Relaxed surfaces of AgCuZnSiTe4 (Pc)

Miller indices refer to the conventional cell with roughly a = 7.1 Å, b = 7.4 Å, c = 11.2 Å, beta = 129.5°. A slab's termination, or an adsorbate's site, needn't be the most stable one. Unless it was free, the lattice is the bulk crystal's, which may come from another functional.

A (011) slab (4 Ag, 4 Cu, 4 Si, 16 Te and 4 Zn atoms), relaxed in r2SCAN with the first 12 atoms held:
32
Lattice="7.0783 0 0 -0.0115 11.3666 0 0 0 24.5702" pbc="T T F"
Te 4.484 6.319 10.361
Cu 7.056 6.24 10.459
Te 0.951 1.435 11.306
Cu 3.522 1.325 11.368
Te 4.294 10.253 11.725
Ag 7.066 10.2 11.766
Ag 3.533 5.432 12.849
Te 0.761 5.482 12.804
Te 4.422 2.811 13.267
Zn 0.006 2.985 13.256
Zn 3.539 9.391 14.111
Te 0.877 9.351 14.28
Te 0.601 0.864 7.164
Te 4.425 9.275 7.634
Ag 3.144 0.279 7.89
Zn 6.797 10.099 8.303
Te 0.726 4.672 8.523
Si 0.006 2.336 9.14
Te 4.511 2.281 9.167
Zn 3.168 4.477 9.216
Te 1.012 8.46 9.795
Si 3.549 8.646 9.917
Si 0.006 6.998 14.733
Te 4.534 7.085 14.871
Cu 6.721 11.211 15.363
Te 0.963 1.965 15.483
Si 3.545 1.985 15.524
Te 4.341 11.015 16.034
Cu 3.209 5.522 16.348
Ag 6.671 4.023 16.75
Te 0.924 6.371 16.949
Te 4.128 3.454 17.445

A (032) slab (10 Ag, 10 Cu, 10 Si, 40 Te and 10 Zn atoms), relaxed in r2SCAN with the first 32 atoms held:
80
Lattice="7.0783 0 0 -0.0345 29.894 0 0 0 25.1369" pbc="T T F"
Te 0.997 14.019 11.345
Te 4.294 4.216 11.41
Ag 7.066 4.157 11.441
Cu 3.511 6.678 11.517
Te 0.939 6.798 11.476
Cu 7.044 11.676 11.545
Te 4.473 11.773 11.463
Si 3.541 14.134 11.453
Zn 3.516 21.651 11.461
Te 4.388 26.511 11.53
Si -0.004 19.195 11.593
Te 0.854 21.58 11.62
Zn -0.029 26.684 11.551
Te 0.727 29.221 11.575
Ag 3.498 29.164 11.61
Te 4.53 19.228 11.747
Te 4.283 15.381 13.54
Te 0.985 25.184 13.476
Zn 3.539 2.922 13.592
Ag 7.054 15.322 13.571
Cu 3.499 17.843 13.647
Te 0.928 17.963 13.607
Te 4.461 22.938 13.594
Si 3.53 25.299 13.584
Si 0.019 0.466 13.724
Te 4.411 7.782 13.661
Zn -0.006 7.955 13.682
Ag 3.521 10.435 13.741
Te 0.75 10.492 13.706
Cu 7.032 22.841 13.676
Te 0.877 2.851 13.751
Te 4.553 0.499 13.877
Te 0.894 29.137 6.834
Te 4.4 3.953 7.251
Te 0.565 6.844 7.368
Te 4.636 26.686 7.431
Zn 3.24 28.791 7.832
Ag 3.137 6.243 7.961
Zn 6.771 4.538 8.182
Si 6.815 27.525 8.39
Te 3.983 22.707 9.119
Cu 0.004 29.865 9.173
Te 0.978 2.575 9.273
Te 0.704 10.476 9.342
Te 4.399 15.19 9.332
Te 1.064 25.603 9.335
Te 4.523 0.555 9.37
Si 3.521 2.897 9.362
Te 0.644 18.152 9.373
Cu 3.731 25.201 9.421
Te 4.491 8.034 9.525
Si 7.061 8.061 9.509
Ag 6.505 23.335 9.86
Zn 3.146 10.181 9.994
Ag 3.224 17.564 10.032
Zn 6.799 15.867 10.062
Cu 3.231 28.557 15.036
Ag 6.703 26.927 15.118
Cu 6.726 4.467 15.181
Ag 2.85 21.555 15.341
Te 4.548 19.368 15.612
Te 0.956 6.531 15.682
Si 3.54 6.532 15.721
Zn 3.583 13.984 15.699
Zn 0.294 19.553 15.683
Te 0.92 29.249 15.724
Te 4.343 4.141 15.79
Te 0.941 13.959 15.783
Te 4.141 26.339 15.765
Si 0.022 11.589 15.899
Te 4.553 11.613 16.072
Te 0.346 22.034 16.101
Si 3.294 17.503 16.515
Cu 6.835 15.852 16.896
Cu 3.21 9.817 17.245
Ag 6.676 8.303 17.342
Te 4.454 15.605 17.609
Te 1.081 17.865 17.572
Te 4.137 7.581 17.9
Te 0.936 10.575 17.968
